Relaxed structures from a DFT study of Al(C2H5)Cl adsorbed on Al-terminated Al3Ti(110)

They can include metastable forms and reference structures, such as a clean host or a free molecule. Learned potentials proposed many of the starting structures, and made any amorphous part.

A slab (Al67C2ClH5Ti18), relaxed in rev-vdW-DF2 with the first 48 atoms held:
93
Lattice="10.842 0 0 -2.7105 12.9145 0 0 0 25" pbc="T T F"
Al 1.355 2.152 6
Al 4.066 2.152 6
Al 6.776 2.152 6
Al 9.487 2.152 6
Al -1.355 6.457 6
Al 1.355 6.457 6
Al 4.066 6.457 6
Al 6.776 6.457 6
Al -1.355 10.762 6
Al 1.355 10.762 6
Al 4.066 10.762 6
Al 6.776 10.762 6
Al 0 0 7.355
Ti 2.711 0 7.355
Al 5.421 0 7.355
Ti 8.132 0 7.355
Ti 0 4.305 7.355
Al 2.71 4.305 7.355
Ti 5.421 4.305 7.355
Al 8.132 4.305 7.355
Al 0 8.61 7.355
Ti 2.711 8.61 7.355
Al 5.421 8.61 7.355
Ti 8.131 8.61 7.355
Al 1.355 2.152 8.71
Al 4.066 2.152 8.71
Al 6.776 2.152 8.71
Al 9.487 2.152 8.71
Al -1.355 6.457 8.71
Al 1.355 6.457 8.71
Al 4.066 6.457 8.71
Al 6.776 6.457 8.71
Al -1.355 10.762 8.71
Al 1.355 10.762 8.71
Al 4.066 10.762 8.71
Al 6.776 10.762 8.71
Ti 0 0 10.066
Al 2.711 0 10.066
Ti 5.421 0 10.066
Al 8.132 0 10.066
Al 0 4.305 10.066
Ti 2.71 4.305 10.066
Al 5.421 4.305 10.066
Ti 8.132 4.305 10.066
Ti 0 8.61 10.066
Al 2.711 8.61 10.066
Ti 5.421 8.61 10.066
Al 8.131 8.61 10.066
Al 9.489 2.148 11.408
Al 1.355 2.154 11.406
Al 4.067 2.154 11.411
Al 6.777 2.152 11.409
Al 1.352 6.462 11.393
Al 4.06 6.457 11.418
Al 6.776 6.456 11.383
Al 9.486 6.455 11.407
Al -1.359 10.763 11.407
Al 1.355 10.769 11.38
Al 4.061 10.759 11.418
Al 6.769 10.76 11.41
Ti 2.703 0.007 12.783
Ti 0.001 4.302 12.777
Ti 5.431 4.312 12.781
Ti 2.69 8.601 12.795
Ti 8.126 8.607 12.781
Ti 5.416 12.905 12.793
Al -0.029 8.62 12.921
Al 5.42 8.573 12.926
Al 10.834 0 12.969
Al 2.724 4.329 12.986
Al 8.14 4.287 12.957
Al 2.707 12.913 12.977
Al 1.304 6.423 14.011
Al 6.815 6.441 14.02
Al 1.302 10.802 13.999
Al 9.484 2.15 14.065
Al 1.357 2.155 14.057
Al 4.07 2.164 14.064
Al 6.769 2.155 14.064
Al 9.481 6.46 14.062
Al 4.066 10.741 14.063
Al 6.765 10.748 14.065
Al -1.38 10.759 14.062
Al 4.121 6.433 14.165
Al 2.503 8.517 15.469
Cl 4.087 7.021 16.476
H 0.554 9.491 16.833
C 1.567 9.142 17.103
H 2.457 11.15 17.224
H 1.425 8.267 17.761
C 2.33 10.249 17.849
H 3.337 9.919 18.148
H 1.806 10.566 18.765

A slab (Al67C2ClH5Ti18), relaxed in rev-vdW-DF2 with the first 48 atoms held:
93
Lattice="10.842 0 0 -2.7105 12.9145 0 0 0 25" pbc="T T F"
Al 1.355 2.152 6
Al 4.066 2.152 6
Al 6.776 2.152 6
Al 9.487 2.152 6
Al -1.355 6.457 6
Al 1.355 6.457 6
Al 4.066 6.457 6
Al 6.776 6.457 6
Al -1.355 10.762 6
Al 1.355 10.762 6
Al 4.066 10.762 6
Al 6.776 10.762 6
Al 0 0 7.355
Ti 2.711 0 7.355
Al 5.421 0 7.355
Ti 8.132 0 7.355
Ti 0 4.305 7.355
Al 2.71 4.305 7.355
Ti 5.421 4.305 7.355
Al 8.132 4.305 7.355
Al 0 8.61 7.355
Ti 2.711 8.61 7.355
Al 5.421 8.61 7.355
Ti 8.131 8.61 7.355
Al 1.355 2.152 8.71
Al 4.066 2.152 8.71
Al 6.776 2.152 8.71
Al 9.487 2.152 8.71
Al -1.355 6.457 8.71
Al 1.355 6.457 8.71
Al 4.066 6.457 8.71
Al 6.776 6.457 8.71
Al -1.355 10.762 8.71
Al 1.355 10.762 8.71
Al 4.066 10.762 8.71
Al 6.776 10.762 8.71
Ti 0 0 10.066
Al 2.711 0 10.066
Ti 5.421 0 10.066
Al 8.132 0 10.066
Al 0 4.305 10.066
Ti 2.71 4.305 10.066
Al 5.421 4.305 10.066
Ti 8.132 4.305 10.066
Ti 0 8.61 10.066
Al 2.711 8.61 10.066
Ti 5.421 8.61 10.066
Al 8.131 8.61 10.066
Al 9.483 2.148 11.42
Al 1.349 2.151 11.41
Al 4.062 2.154 11.409
Al 6.776 2.159 11.377
Al -1.354 6.457 11.409
Al 1.357 6.454 11.408
Al 4.065 6.459 11.406
Al 6.778 6.459 11.41
Al -1.355 10.761 11.383
Al 1.355 10.76 11.405
Al 4.062 10.767 11.391
Al 6.771 10.762 11.418
Ti -0.005 4.297 12.793
Ti 5.413 4.314 12.782
Ti 2.713 8.609 12.777
Ti 8.143 8.616 12.778
Ti -0.005 12.912 12.781
Ti 5.404 12.906 12.799
Al 5.392 0.013 12.925
Al 8.132 12.877 12.93
Al 2.703 4.306 12.969
Al 8.128 4.307 12.977
Al 0.009 8.592 12.955
Al 5.434 8.636 12.984
Al 6.723 2.196 13.997
Al -1.317 10.745 14.021
Al 4.02 10.74 14.008
Al 1.346 2.139 14.064
Al 9.491 2.14 14.065
Al 4.042 2.15 14.064
Al 1.354 6.457 14.065
Al 4.068 6.462 14.057
Al 6.781 6.471 14.064
Al 9.48 6.462 14.063
Al 1.351 10.761 14.057
Al 6.831 10.731 14.163
Al 5.274 12.86 15.471
Cl 6.755 11.255 16.481
H 2.436 12.366 16.842
H 6.58 1.539 16.941
C 7.031 0.544 17.108
C 3.242 12.473 17.587
H 3.657 11.468 17.764
H 7.795 0.689 17.894
H 2.772 12.802 18.528

A slab (Al67C2ClH5Ti18), relaxed in rev-vdW-DF2 with the first 48 atoms held:
93
Lattice="10.842 0 0 -2.7105 12.9145 0 0 0 25" pbc="T T F"
Al 1.355 2.152 6
Al 4.066 2.152 6
Al 6.776 2.152 6
Al 9.487 2.152 6
Al -1.355 6.457 6
Al 1.355 6.457 6
Al 4.066 6.457 6
Al 6.776 6.457 6
Al -1.355 10.762 6
Al 1.355 10.762 6
Al 4.066 10.762 6
Al 6.776 10.762 6
Al 0 0 7.355
Ti 2.711 0 7.355
Al 5.421 0 7.355
Ti 8.132 0 7.355
Ti 0 4.305 7.355
Al 2.71 4.305 7.355
Ti 5.421 4.305 7.355
Al 8.132 4.305 7.355
Al 0 8.61 7.355
Ti 2.711 8.61 7.355
Al 5.421 8.61 7.355
Ti 8.131 8.61 7.355
Al 1.355 2.152 8.71
Al 4.066 2.152 8.71
Al 6.776 2.152 8.71
Al 9.487 2.152 8.71
Al -1.355 6.457 8.71
Al 1.355 6.457 8.71
Al 4.066 6.457 8.71
Al 6.776 6.457 8.71
Al -1.355 10.762 8.71
Al 1.355 10.762 8.71
Al 4.066 10.762 8.71
Al 6.776 10.762 8.71
Ti 0 0 10.066
Al 2.711 0 10.066
Ti 5.421 0 10.066
Al 8.132 0 10.066
Al 0 4.305 10.066
Ti 2.71 4.305 10.066
Al 5.421 4.305 10.066
Ti 8.132 4.305 10.066
Ti 0 8.61 10.066
Al 2.711 8.61 10.066
Ti 5.421 8.61 10.066
Al 8.131 8.61 10.066
Al 9.489 2.149 11.408
Al 1.355 2.154 11.406
Al 4.067 2.154 11.41
Al 6.778 2.152 11.409
Al -1.356 6.455 11.405
Al 1.352 6.462 11.391
Al 4.061 6.457 11.418
Al 6.776 6.456 11.383
Al -1.359 10.764 11.409
Al 1.355 10.769 11.377
Al 4.062 10.758 11.42
Al 6.77 10.76 11.41
Ti 2.703 0.009 12.782
Ti 0.002 4.304 12.777
Ti 5.432 4.311 12.778
Ti 2.693 8.601 12.799
Ti 8.126 8.607 12.781
Ti 5.416 12.906 12.793
Al -0.029 8.622 12.926
Al 5.422 8.572 12.93
Al 5.418 0.002 12.977
Al 10.834 0.002 12.969
Al 2.724 4.33 12.984
Al 8.141 4.287 12.955
Al 1.31 6.435 14.008
Al 6.815 6.44 14.021
Al 1.302 10.806 13.997
Al 1.358 2.157 14.057
Al 4.071 2.166 14.064
Al 6.769 2.157 14.063
Al 9.486 2.152 14.065
Al 9.483 6.456 14.057
Al 6.767 10.749 14.064
Al -1.379 10.76 14.064
Al 4.07 10.75 14.065
Al 4.12 6.426 14.163
Al 2.566 8.554 15.471
Cl 4.05 6.952 16.481
H -0.226 7.981 16.904
H 1.124 10.126 16.924
C 1.617 9.153 17.109
C 0.587 8.139 17.633
H 1.046 7.157 17.828
H 2.387 9.35 17.877
H 0.119 8.474 18.573

A slab (Al67C2ClH5Ti18), relaxed in rev-vdW-DF2 with the first 48 atoms held:
93
Lattice="10.842 0 0 -2.7105 12.9145 0 0 0 25" pbc="T T F"
Al 1.355 2.152 6
Al 4.066 2.152 6
Al 6.776 2.152 6
Al 9.487 2.152 6
Al -1.355 6.457 6
Al 1.355 6.457 6
Al 4.066 6.457 6
Al 6.776 6.457 6
Al -1.355 10.762 6
Al 1.355 10.762 6
Al 4.066 10.762 6
Al 6.776 10.762 6
Al 0 0 7.355
Ti 2.711 0 7.355
Al 5.421 0 7.355
Ti 8.132 0 7.355
Ti 0 4.305 7.355
Al 2.71 4.305 7.355
Ti 5.421 4.305 7.355
Al 8.132 4.305 7.355
Al 0 8.61 7.355
Ti 2.711 8.61 7.355
Al 5.421 8.61 7.355
Ti 8.131 8.61 7.355
Al 1.355 2.152 8.71
Al 4.066 2.152 8.71
Al 6.776 2.152 8.71
Al 9.487 2.152 8.71
Al -1.355 6.457 8.71
Al 1.355 6.457 8.71
Al 4.066 6.457 8.71
Al 6.776 6.457 8.71
Al -1.355 10.762 8.71
Al 1.355 10.762 8.71
Al 4.066 10.762 8.71
Al 6.776 10.762 8.71
Ti 0 0 10.066
Al 2.711 0 10.066
Ti 5.421 0 10.066
Al 8.132 0 10.066
Al 0 4.305 10.066
Ti 2.71 4.305 10.066
Al 5.421 4.305 10.066
Ti 8.132 4.305 10.066
Ti 0 8.61 10.066
Al 2.711 8.61 10.066
Ti 5.421 8.61 10.066
Al 8.131 8.61 10.066
Al 4.069 2.148 11.391
Al 1.36 2.153 11.418
Al 6.776 2.155 11.405
Al 9.486 2.154 11.383
Al 1.354 6.455 11.41
Al 4.066 6.456 11.406
Al 6.774 6.461 11.408
Al 9.485 6.458 11.409
Al -1.351 10.767 11.42
Al 1.355 10.755 11.377
Al 4.069 10.761 11.409
Al 6.783 10.764 11.41
Ti 2.728 0.008 12.799
Ti 8.137 0.002 12.781
Ti -0.011 4.298 12.778
Ti 5.419 4.306 12.777
Ti 2.718 8.601 12.782
Ti 8.136 8.618 12.793
Al -0.001 0.038 12.929
Al 2.739 12.902 12.926
Al 2.697 4.279 12.984
Al 8.122 4.323 12.955
Al 0.003 8.608 12.977
Al 5.429 8.608 12.969
Al 4.111 2.174 14.009
Al 9.448 2.169 14.021
Al 1.408 10.718 13.997
Al 6.78 2.153 14.058
Al 1.35 6.444 14.064
Al -1.349 6.452 14.063
Al 4.063 6.453 14.057
Al 6.777 6.457 14.065
Al -1.36 10.774 14.065
Al 4.09 10.764 14.064
Al 6.786 10.776 14.064
Al 1.3 2.184 14.163
Al 2.853 0.055 15.472
Cl 1.371 1.658 16.481
H 5.655 0.604 16.895
H 1.572 11.389 16.929
C 1.09 12.367 17.11
C 4.843 0.458 17.627
H 4.395 1.446 17.818
H 0.319 12.183 17.881
H 5.308 0.123 18.567

A slab (Al67C2ClH5Ti18), relaxed in rev-vdW-DF2 with the first 48 atoms held:
93
Lattice="10.842 0 0 -2.7105 12.9145 0 0 0 25" pbc="T T F"
Al 1.355 2.152 6
Al 4.066 2.152 6
Al 6.776 2.152 6
Al 9.487 2.152 6
Al -1.355 6.457 6
Al 1.355 6.457 6
Al 4.066 6.457 6
Al 6.776 6.457 6
Al -1.355 10.762 6
Al 1.355 10.762 6
Al 4.066 10.762 6
Al 6.776 10.762 6
Al 0 0 7.355
Ti 2.711 0 7.355
Al 5.421 0 7.355
Ti 8.132 0 7.355
Ti 0 4.305 7.355
Al 2.71 4.305 7.355
Ti 5.421 4.305 7.355
Al 8.132 4.305 7.355
Al 0 8.61 7.355
Ti 2.711 8.61 7.355
Al 5.421 8.61 7.355
Ti 8.131 8.61 7.355
Al 1.355 2.152 8.71
Al 4.066 2.152 8.71
Al 6.776 2.152 8.71
Al 9.487 2.152 8.71
Al -1.355 6.457 8.71
Al 1.355 6.457 8.71
Al 4.066 6.457 8.71
Al 6.776 6.457 8.71
Al -1.355 10.762 8.71
Al 1.355 10.762 8.71
Al 4.066 10.762 8.71
Al 6.776 10.762 8.71
Ti 0 0 10.066
Al 2.711 0 10.066
Ti 5.421 0 10.066
Al 8.132 0 10.066
Al 0 4.305 10.066
Ti 2.71 4.305 10.066
Al 5.421 4.305 10.066
Ti 8.132 4.305 10.066
Ti 0 8.61 10.066
Al 2.711 8.61 10.066
Ti 5.421 8.61 10.066
Al 8.131 8.61 10.066
Al 9.489 2.149 11.408
Al 1.355 2.154 11.406
Al 4.067 2.154 11.41
Al 6.777 2.152 11.409
Al -1.356 6.455 11.405
Al 1.352 6.462 11.391
Al 4.061 6.456 11.418
Al 6.776 6.456 11.384
Al -1.359 10.764 11.409
Al 1.355 10.769 11.377
Al 4.062 10.758 11.42
Al 6.77 10.76 11.41
Ti 2.703 0.009 12.782
Ti 0.002 4.304 12.777
Ti 5.432 4.311 12.778
Ti 2.693 8.601 12.799
Ti 8.126 8.607 12.781
Ti 5.416 12.906 12.793
Al -0.029 8.622 12.926
Al 5.422 8.572 12.93
Al 5.417 0.002 12.977
Al 10.834 0.002 12.969
Al 2.723 4.33 12.984
Al 8.14 4.287 12.955
Al 1.31 6.436 14.008
Al 6.814 6.44 14.021
Al 1.301 10.806 13.997
Al 1.357 2.157 14.057
Al 4.07 2.166 14.064
Al 6.769 2.157 14.063
Al 9.486 2.152 14.065
Al 9.482 6.456 14.057
Al 6.767 10.748 14.064
Al -1.38 10.76 14.064
Al 4.07 10.75 14.064
Al 4.119 6.425 14.163
Al 2.57 8.556 15.472
Cl 4.039 6.944 16.483
H -0.296 8.136 16.797
H 1.199 10.178 16.943
C 1.616 9.167 17.104
C 0.499 8.211 17.557
H 0.881 7.192 17.731
H 2.373 9.279 17.901
H 0.024 8.546 18.493
